Relaxed structures from a DFT study of Sr in place of Hf at the 180° domain wall on (010) in polar orthorhombic (Pca21) HfO2

They can include metastable forms and reference structures, such as a clean host or a free molecule. Learned potentials proposed many of the starting structures, and made any amorphous part.

The defect with the wall at one place (Hf111O224Sr, charge -2), relaxed in r2SCAN+rVV10:
336
Lattice="10.0866 5.2312 0 0 10.4624 0 0.0001 0.0002 35.0619" pbc="T T T"
O 1.241 1.244 0.234
O 1.241 6.475 0.234
O 6.285 6.476 0.234
O 3.763 6.599 0.234
O 8.806 6.599 0.234
O 6.285 11.707 0.234
O 3.763 11.83 0.234
O 8.806 11.83 0.234
Hf 0.023 2.794 1.155
Hf 5.066 2.794 1.155
Hf 2.544 5.049 1.155
Hf 7.587 5.049 1.155
Hf 0.023 8.025 1.155
Hf 5.066 8.025 1.155
Hf 2.544 10.28 1.154
Hf 7.587 10.28 1.155
O 1.9 3.277 2.11
O 4.422 4.566 2.11
O 1.901 8.509 2.11
O 6.943 8.509 2.111
O 4.422 9.797 2.11
O 9.465 9.796 2.11
O 6.943 13.74 2.11
O 9.465 15.027 2.11
O 1.91 5.897 2.882
O 6.954 5.897 2.883
O 4.432 7.176 2.882
O 9.475 7.176 2.882
O 1.91 11.129 2.882
O 6.953 11.129 2.883
O 4.432 12.408 2.882
O 9.475 12.408 2.882
Hf 0.045 0.173 3.843
Hf 2.567 2.438 3.843
Hf 0.045 5.404 3.843
Hf 5.089 5.404 3.843
Hf 2.567 7.67 3.843
Hf 7.61 7.67 3.843
Hf 5.089 10.636 3.843
Hf 7.61 12.901 3.843
O 3.83 3.85 4.78
O 1.307 3.992 4.78
O 6.351 3.993 4.781
O 3.83 9.081 4.779
O 8.873 9.08 4.781
O 1.308 9.224 4.779
O 6.351 9.224 4.781
O 8.872 14.312 4.781
O 1.302 1.376 5.208
O 3.824 6.467 5.209
O 8.867 6.466 5.21
O 1.302 6.607 5.208
O 6.346 6.607 5.21
O 3.824 11.698 5.209
O 8.867 11.697 5.209
O 6.346 11.838 5.21
Hf 0.048 2.789 6.167
Hf 5.092 2.791 6.166
Hf 2.57 5.053 6.164
Hf 7.614 5.052 6.167
Hf 0.049 8.021 6.166
Hf 5.092 8.022 6.165
Hf 2.57 10.284 6.165
Hf 7.613 10.284 6.167
O 1.916 3.278 7.106
O 4.438 4.565 7.107
O 1.919 8.507 7.103
O 6.959 8.509 7.109
O 4.438 9.796 7.107
O 9.481 9.795 7.107
O 6.958 13.741 7.11
O 9.483 15.027 7.107
O 1.9 5.896 7.877
O 6.945 5.895 7.883
O 4.426 7.177 7.881
O 9.464 7.177 7.882
O 1.9 11.128 7.877
O 6.944 11.126 7.881
O 4.423 12.409 7.88
O 9.463 12.408 7.879
Hf 0.026 0.175 8.856
Hf 2.549 2.435 8.852
Hf 0.026 5.409 8.853
Hf 5.072 5.408 8.855
Hf 2.551 7.665 8.851
Hf 7.59 7.664 8.856
Hf 5.069 10.639 8.854
Hf 7.59 12.896 8.856
O 1.247 9.086 9.745
O 1.244 3.859 9.754
O 6.288 3.858 9.764
O 3.767 3.986 9.754
O 6.288 9.088 9.759
O 3.768 9.218 9.756
O 8.808 9.215 9.758
O 8.806 14.446 9.752
O 1.276 1.366 10.205
O 3.799 6.48 10.213
O 8.839 6.478 10.217
O 1.277 6.593 10.205
O 6.32 6.592 10.219
O 3.797 11.712 10.211
O 8.84 11.709 10.211
O 6.318 11.823 10.215
Hf 5.023 2.794 11.162
Hf 2.5 5.048 11.154
Hf 7.549 5.046 11.168
Hf 5.026 8.026 11.162
Hf 10.065 8.023 11.158
Hf 2.497 10.284 11.158
Hf 7.546 10.277 11.161
Hf 10.067 13.258 11.155
O 3.148 3.272 12.077
O 0.628 4.561 12.091
O 5.674 4.565 12.101
O 3.147 8.506 12.076
O 8.188 8.503 12.096
O 0.599 9.818 12.051
O 5.674 9.797 12.096
O 8.191 13.732 12.089
O 0.64 7.15 12.839
O 0.629 1.941 12.854
O 3.167 5.886 12.859
O 8.182 5.897 12.882
O 5.667 7.18 12.877
O 3.162 11.129 12.859
O 8.199 11.132 12.862
O 5.679 12.406 12.866
Hf 2.498 2.443 13.84
Hf 10.072 5.394 13.85
Hf 2.518 7.662 13.83
Hf 10.064 10.638 13.846
Hf 5.022 5.404 13.856
Hf 7.545 7.669 13.863
Hf 5.03 10.639 13.851
Hf 7.544 12.898 13.851
O 1.265 9.082 14.605
O 6.276 3.848 14.782
O 1.243 3.867 14.766
O 3.754 3.994 14.766
O 6.289 9.089 14.786
O 3.781 9.215 14.772
O 8.796 9.223 14.764
O 8.805 14.426 14.76
O 1.267 1.253 15.153
O 1.258 6.486 15.185
O 6.283 6.481 15.212
O 3.771 6.602 15.211
O 8.818 6.595 15.222
O 6.295 11.699 15.206
O 8.806 11.824 15.194
O 3.781 11.856 15.177
Hf 0.008 8.026 16.138
Hf 2.513 10.285 16.146
Hf 5.01 2.792 16.183
Hf 7.523 5.048 16.175
Hf 2.504 5.061 16.177
Hf 5.015 8.03 16.186
Hf 10.079 8.034 16.167
Hf 7.557 10.285 16.181
O 0.729 9.745 16.847
O 3.202 3.321 17.138
O 0.63 4.633 17.081
O 5.645 4.568 17.105
O 3.175 8.525 17.129
O 5.71 9.796 17.135
O 8.237 8.544 17.154
O 8.266 13.798 17.174
O 0.782 2.083 17.795
O 3.143 5.898 17.897
O 7.89 5.969 17.868
O 0.642 7.213 17.901
O 5.566 7.235 17.944
O 3.193 11.144 17.866
O 8.213 11.163 17.885
O 5.706 12.41 17.881
Sr 10.042 5.325 18.799
Hf 2.49 2.446 18.866
Hf 5.014 5.413 18.851
Hf 2.503 7.674 18.87
Hf 7.508 7.674 18.883
Hf 5.029 10.648 18.864
Hf 10.065 10.633 18.85
Hf 7.556 12.911 18.889
O 1.229 3.882 19.798
O 6.239 3.864 19.808
O 3.747 4.011 19.835
O 6.278 9.103 19.843
O 3.774 9.242 19.819
O 8.806 9.228 19.827
O 1.324 8.947 19.989
O 8.696 14.317 19.966
O 1.218 6.423 20.23
O 6.297 11.712 20.247
O 3.799 11.836 20.221
O 6.225 6.467 20.259
O 3.73 6.622 20.255
O 8.696 6.675 20.334
O 8.808 11.794 20.258
O 1.325 1.367 20.382
Hf 5.01 2.792 21.185
Hf 2.482 5.061 21.182
Hf 7.529 5.063 21.195
Hf 5.006 8.028 21.193
Hf 10.063 8.001 21.17
Hf 2.475 10.299 21.181
Hf 7.554 10.285 21.196
Hf 10.043 13.226 21.213
O 3.179 3.3 22.186
O 0.665 4.535 22.194
O 5.691 4.542 22.19
O 3.217 8.552 22.222
O 8.217 8.567 22.22
O 0.647 9.787 22.208
O 5.705 9.785 22.19
O 8.234 13.791 22.285
O 3.167 5.914 22.918
O 8.182 5.909 22.95
O 0.663 7.152 22.933
O 5.685 7.169 22.923
O 3.154 11.148 22.923
O 8.22 11.156 22.926
O 5.683 12.398 22.92
O 0.596 1.956 22.966
Hf 2.461 2.444 23.864
Hf 5 5.406 23.872
Hf 10.027 5.404 23.878
Hf 2.485 7.678 23.876
Hf 7.524 7.677 23.876
Hf 4.99 10.636 23.867
Hf 10.046 10.627 23.875
Hf 7.516 12.904 23.899
O 1.224 3.846 24.87
O 6.261 3.845 24.868
O 3.742 4.008 24.859
O 1.225 9.07 24.867
O 6.265 9.075 24.863
O 3.748 9.242 24.874
O 8.79 9.239 24.874
O 8.789 14.472 24.897
O 1.203 1.221 25.28
O 1.207 6.453 25.279
O 6.244 6.457 25.276
O 3.729 6.625 25.27
O 8.764 6.627 25.29
O 6.237 11.679 25.279
O 8.773 11.85 25.283
O 3.719 11.861 25.265
Hf 4.99 2.784 26.207
Hf 2.477 5.062 26.207
Hf 7.516 5.066 26.216
Hf 5 8.018 26.209
Hf 10.043 8.015 26.209
Hf 2.475 10.294 26.207
Hf 7.519 10.291 26.211
Hf 10.044 13.248 26.212
O 3.159 3.303 27.209
O 0.643 4.54 27.214
O 5.678 4.54 27.212
O 3.163 8.534 27.212
O 8.206 8.537 27.215
O 0.645 9.771 27.216
O 5.686 9.769 27.214
O 8.204 13.767 27.219
O 0.63 1.932 27.941
O 3.154 5.913 27.937
O 8.195 5.911 27.945
O 0.63 7.164 27.943
O 5.677 7.163 27.938
O 3.155 11.145 27.936
O 8.194 11.142 27.942
O 5.673 12.396 27.937
Hf 2.471 2.442 28.895
Hf 4.993 5.404 28.896
Hf 10.037 5.402 28.898
Hf 2.472 7.674 28.895
Hf 7.516 7.674 28.898
Hf 4.994 10.635 28.895
Hf 10.037 10.633 28.896
Hf 7.514 12.904 28.897
O 1.217 3.844 29.869
O 6.26 3.845 29.869
O 3.738 4 29.867
O 1.217 9.076 29.87
O 6.26 9.076 29.869
O 3.739 9.232 29.868
O 8.782 9.231 29.87
O 8.782 14.462 29.871
O 1.206 1.229 30.286
O 1.206 6.46 30.287
O 6.249 6.462 30.287
O 3.727 6.615 30.285
O 8.771 6.615 30.289
O 6.247 11.691 30.287
O 3.726 11.847 30.285
O 8.77 11.846 30.288
Hf 4.992 2.788 31.224
Hf 2.471 5.057 31.224
Hf 7.514 5.057 31.225
Hf 4.992 8.019 31.224
Hf 10.036 8.019 31.225
Hf 2.471 10.288 31.224
Hf 7.514 10.288 31.225
Hf 10.036 13.25 31.224
O 3.131 3.285 32.193
O 0.61 4.559 32.194
O 5.652 4.559 32.193
O 3.131 8.516 32.193
O 8.174 8.516 32.194
O 0.61 9.79 32.194
O 5.652 9.79 32.194
O 8.174 13.747 32.194
O 0.617 1.949 32.963
O 3.139 5.894 32.962
O 8.182 5.894 32.963
O 0.617 7.181 32.963
O 5.66 7.181 32.963
O 3.139 11.126 32.962
O 8.182 11.125 32.963
O 5.66 12.412 32.962
Hf 2.493 2.434 33.912
Hf 5.014 5.41 33.912
Hf 10.058 5.41 33.912
Hf 2.493 7.665 33.912
Hf 7.536 7.665 33.912
Hf 5.014 10.641 33.912
Hf 10.058 10.641 33.912
Hf 7.536 12.896 33.912
O 3.794 3.862 34.84
O 1.272 3.982 34.841
O 6.316 3.982 34.841
O 3.794 9.093 34.84
O 8.837 9.093 34.841
O 1.272 9.213 34.841
O 6.316 9.213 34.841
O 8.837 14.324 34.841

The defect with the wall at one place (Hf111O224Sr, charge -2), relaxed in r2SCAN+rVV10:
336
Lattice="10.0866 5.2312 0 0 10.4624 0 0.0001 0.0002 35.0619" pbc="T T T"
O 1.246 1.244 0.233
O 1.246 6.476 0.234
O 6.289 6.476 0.234
O 3.767 6.599 0.234
O 8.81 6.599 0.234
O 6.289 11.707 0.234
O 3.767 11.83 0.234
O 8.81 11.83 0.234
Hf 0.027 2.794 1.155
Hf 5.07 2.794 1.155
Hf 2.549 5.049 1.155
Hf 7.592 5.049 1.155
Hf 0.027 8.025 1.155
Hf 5.07 8.025 1.155
Hf 2.549 10.281 1.155
Hf 7.592 10.28 1.155
O 1.904 3.279 2.112
O 4.425 4.564 2.112
O 1.904 8.51 2.112
O 6.947 8.51 2.112
O 4.425 9.796 2.112
O 9.468 9.795 2.112
O 6.947 13.741 2.113
O 9.468 15.026 2.112
O 1.916 5.899 2.881
O 6.959 5.898 2.882
O 4.438 7.175 2.881
O 9.48 7.175 2.881
O 1.916 11.13 2.88
O 6.959 11.13 2.882
O 4.438 12.406 2.881
O 9.481 12.407 2.881
Hf 0.054 0.172 3.843
Hf 2.576 2.44 3.842
Hf 0.055 5.403 3.843
Hf 5.098 5.403 3.843
Hf 2.576 7.671 3.842
Hf 7.619 7.67 3.843
Hf 5.098 10.634 3.843
Hf 7.62 12.902 3.843
O 3.841 3.845 4.787
O 1.318 3.997 4.786
O 6.362 3.998 4.788
O 3.84 9.076 4.785
O 8.883 9.075 4.787
O 1.318 9.229 4.786
O 6.362 9.228 4.788
O 8.883 14.307 4.788
O 1.311 1.382 5.204
O 3.833 6.46 5.206
O 8.877 6.459 5.206
O 1.312 6.613 5.205
O 6.355 6.613 5.208
O 3.833 11.692 5.205
O 8.877 11.691 5.207
O 6.355 11.845 5.207
Hf 0.055 2.785 6.17
Hf 5.099 2.787 6.17
Hf 2.577 5.056 6.17
Hf 7.62 5.055 6.171
Hf 0.057 8.016 6.17
Hf 5.098 8.018 6.17
Hf 2.578 10.287 6.168
Hf 7.62 10.286 6.171
O 1.901 3.294 7.129
O 4.423 4.549 7.133
O 1.905 8.523 7.127
O 6.942 8.526 7.135
O 4.425 9.782 7.128
O 9.464 9.778 7.131
O 6.942 13.757 7.135
O 9.464 15.009 7.132
O 1.893 5.916 7.86
O 6.939 5.915 7.866
O 4.418 7.157 7.864
O 9.456 7.158 7.862
O 1.892 11.148 7.858
O 6.94 11.146 7.865
O 4.416 12.388 7.862
O 9.459 12.389 7.864
Hf 0.052 0.169 8.856
Hf 2.574 2.441 8.855
Hf 0.053 5.397 8.857
Hf 5.101 5.4 8.858
Hf 2.576 7.674 8.856
Hf 7.62 7.673 8.86
Hf 5.1 10.632 8.855
Hf 7.621 12.905 8.86
O 3.846 3.844 9.787
O 1.322 3.996 9.784
O 6.37 4.003 9.795
O 3.853 9.077 9.777
O 8.889 9.068 9.795
O 1.321 9.231 9.77
O 6.371 9.232 9.795
O 8.889 14.302 9.795
O 1.309 1.379 10.2
O 3.834 6.465 10.208
O 8.876 6.46 10.211
O 1.308 6.602 10.199
O 6.357 6.61 10.216
O 3.835 11.696 10.206
O 8.877 11.69 10.208
O 6.357 11.842 10.21
Hf 0.058 2.78 11.193
Hf 5.106 2.791 11.181
Hf 2.58 5.051 11.172
Hf 7.634 5.051 11.197
Hf 0.069 8.019 11.185
Hf 5.105 8.025 11.181
Hf 2.583 10.282 11.175
Hf 7.629 10.281 11.19
O 1.92 3.28 12.106
O 4.443 4.564 12.119
O 1.97 8.476 12.051
O 6.967 8.506 12.128
O 4.45 9.795 12.118
O 9.49 9.79 12.12
O 6.967 13.74 12.122
O 9.504 15.025 12.118
O 1.899 5.894 12.875
O 6.955 5.888 12.908
O 4.449 7.167 12.886
O 9.458 7.17 12.895
O 1.905 11.137 12.859
O 6.944 11.126 12.889
O 4.434 12.404 12.88
O 9.464 12.397 12.878
Hf 2.567 7.653 13.836
Hf 0.037 0.166 13.895
Hf 2.557 2.44 13.854
Hf 0.03 5.407 13.875
Hf 5.075 5.404 13.877
Hf 7.596 7.663 13.886
Hf 5.082 10.64 13.872
Hf 7.594 12.894 13.876
O 1.271 9.056 14.592
O 1.259 3.874 14.765
O 6.286 3.854 14.781
O 3.769 3.983 14.763
O 6.301 9.098 14.787
O 3.788 9.207 14.772
O 8.809 9.219 14.766
O 8.808 14.424 14.759
O 1.29 1.387 15.176
O 3.8 6.48 15.231
O 1.29 6.599 15.215
O 6.309 6.605 15.241
O 3.806 11.724 15.21
O 8.835 11.703 15.218
O 6.324 11.826 15.237
O 8.841 6.477 15.262
Hf 0.005 8.032 16.135
Hf 5.009 2.793 16.183
Hf 7.517 5.044 16.184
Hf 2.507 5.052 16.18
Hf 5.012 8.036 16.187
Hf 10.085 8.04 16.171
Hf 2.515 10.273 16.153
Hf 7.556 10.276 16.186
O 0.675 9.796 16.787
O 3.17 3.298 17.121
O 5.61 4.581 17.087
O 0.605 4.655 17.065
O 3.135 8.51 17.113
O 8.207 8.527 17.142
O 5.676 9.813 17.119
O 8.233 13.783 17.159
O 0.74 2.112 17.831
O 3.114 5.885 17.917
O 7.844 5.943 17.901
O 0.61 7.243 17.92
O 3.147 11.124 17.891
O 8.183 11.151 17.904
O 5.668 12.423 17.904
O 5.534 7.251 17.96
Sr 10.04 5.321 18.791
Hf 2.476 2.446 18.871
Hf 5.008 5.418 18.854
Hf 2.495 7.668 18.878
Hf 7.499 7.671 18.889
Hf 10.055 10.639 18.852
Hf 5.018 10.651 18.87
Hf 7.544 12.909 18.893
O 1.225 3.891 19.801
O 6.233 3.871 19.807
O 3.742 4.006 19.832
O 6.273 9.11 19.839
O 3.768 9.234 19.817
O 8.802 9.226 19.823
O 1.32 8.951 19.99
O 8.691 14.314 19.96
O 1.214 6.428 20.233
O 3.793 11.832 20.228
O 6.219 6.474 20.266
O 3.727 6.616 20.263
O 8.694 6.671 20.334
O 6.291 11.716 20.253
O 8.802 11.793 20.263
O 1.319 1.368 20.386
Hf 5.005 2.794 21.185
Hf 2.478 5.061 21.183
Hf 7.526 5.064 21.192
Hf 5.002 8.03 21.195
Hf 10.057 8.002 21.169
Hf 2.47 10.299 21.182
Hf 7.55 10.286 21.196
Hf 10.038 13.228 21.213
O 3.174 3.3 22.186
O 0.659 4.537 22.194
O 5.685 4.544 22.189
O 3.211 8.552 22.222
O 8.209 8.566 22.217
O 0.64 9.789 22.208
O 5.699 9.787 22.188
O 8.227 13.792 22.282
O 3.16 5.913 22.922
O 8.176 5.909 22.95
O 0.657 7.154 22.935
O 5.678 7.172 22.926
O 3.148 11.148 22.926
O 8.213 11.156 22.928
O 5.676 12.4 22.922
O 0.59 1.958 22.967
Hf 2.457 2.444 23.865
Hf 4.996 5.407 23.872
Hf 10.023 5.406 23.879
Hf 2.482 7.678 23.877
Hf 7.52 7.677 23.876
Hf 4.986 10.638 23.868
Hf 10.042 10.628 23.876
Hf 7.512 12.905 23.899
O 1.222 3.847 24.87
O 6.258 3.846 24.868
O 3.739 4.008 24.859
O 1.222 9.071 24.867
O 6.263 9.077 24.863
O 3.745 9.242 24.874
O 8.787 9.238 24.873
O 8.786 14.472 24.896
O 1.2 1.222 25.281
O 1.204 6.454 25.28
O 6.242 6.458 25.277
O 3.726 6.625 25.271
O 8.761 6.628 25.29
O 6.235 11.68 25.279
O 3.717 11.861 25.266
O 8.77 11.851 25.283
Hf 4.988 2.785 26.207
Hf 2.475 5.063 26.207
Hf 7.513 5.066 26.216
Hf 4.998 8.018 26.209
Hf 10.04 8.016 26.209
Hf 2.473 10.295 26.207
Hf 7.517 10.292 26.211
Hf 10.042 13.249 26.212
O 3.158 3.304 27.209
O 0.641 4.541 27.214
O 5.676 4.541 27.212
O 3.162 8.535 27.212
O 8.204 8.537 27.215
O 0.643 9.771 27.216
O 5.685 9.77 27.214
O 8.202 13.767 27.219
O 0.629 1.933 27.941
O 3.153 5.913 27.938
O 8.194 5.911 27.946
O 0.629 7.165 27.943
O 5.676 7.164 27.939
O 3.155 11.146 27.936
O 8.194 11.142 27.942
O 5.672 12.397 27.938
Hf 2.471 2.443 28.895
Hf 4.993 5.404 28.897
Hf 10.037 5.402 28.898
Hf 2.472 7.674 28.895
Hf 7.516 7.675 28.898
Hf 4.994 10.635 28.895
Hf 10.037 10.634 28.896
Hf 7.514 12.904 28.897
O 1.218 3.845 29.869
O 6.26 3.846 29.869
O 3.739 4 29.867
O 1.218 9.076 29.87
O 6.261 9.077 29.869
O 3.739 9.232 29.868
O 8.783 9.231 29.87
O 8.783 14.462 29.871
O 1.207 1.229 30.286
O 1.206 6.46 30.287
O 6.25 6.462 30.287
O 3.728 6.616 30.286
O 8.772 6.616 30.289
O 6.248 11.692 30.287
O 3.727 11.847 30.285
O 8.771 11.846 30.288
Hf 4.993 2.788 31.224
Hf 2.472 5.057 31.224
Hf 7.515 5.057 31.225
Hf 4.994 8.02 31.225
Hf 10.037 8.019 31.225
Hf 2.472 10.288 31.224
Hf 7.515 10.288 31.225
Hf 10.037 13.25 31.225
O 3.133 3.285 32.193
O 0.612 4.559 32.194
O 5.654 4.559 32.194
O 3.133 8.517 32.194
O 8.177 8.517 32.194
O 0.612 9.791 32.194
O 5.655 9.79 32.194
O 8.176 13.748 32.195
O 0.621 1.95 32.963
O 3.142 5.895 32.962
O 8.185 5.894 32.963
O 0.62 7.181 32.963
O 5.664 7.182 32.963
O 3.143 11.126 32.962
O 8.185 11.125 32.963
O 5.664 12.413 32.962
Hf 2.496 2.434 33.912
Hf 5.018 5.41 33.913
Hf 10.061 5.41 33.913
Hf 2.496 7.665 33.912
Hf 7.54 7.665 33.913
Hf 5.018 10.642 33.913
Hf 10.061 10.641 33.913
Hf 7.54 12.896 33.913
O 3.799 3.862 34.841
O 1.277 3.982 34.841
O 6.32 3.983 34.841
O 3.799 9.093 34.841
O 8.842 9.093 34.841
O 1.277 9.214 34.841
O 6.32 9.214 34.841
O 8.842 14.324 34.841
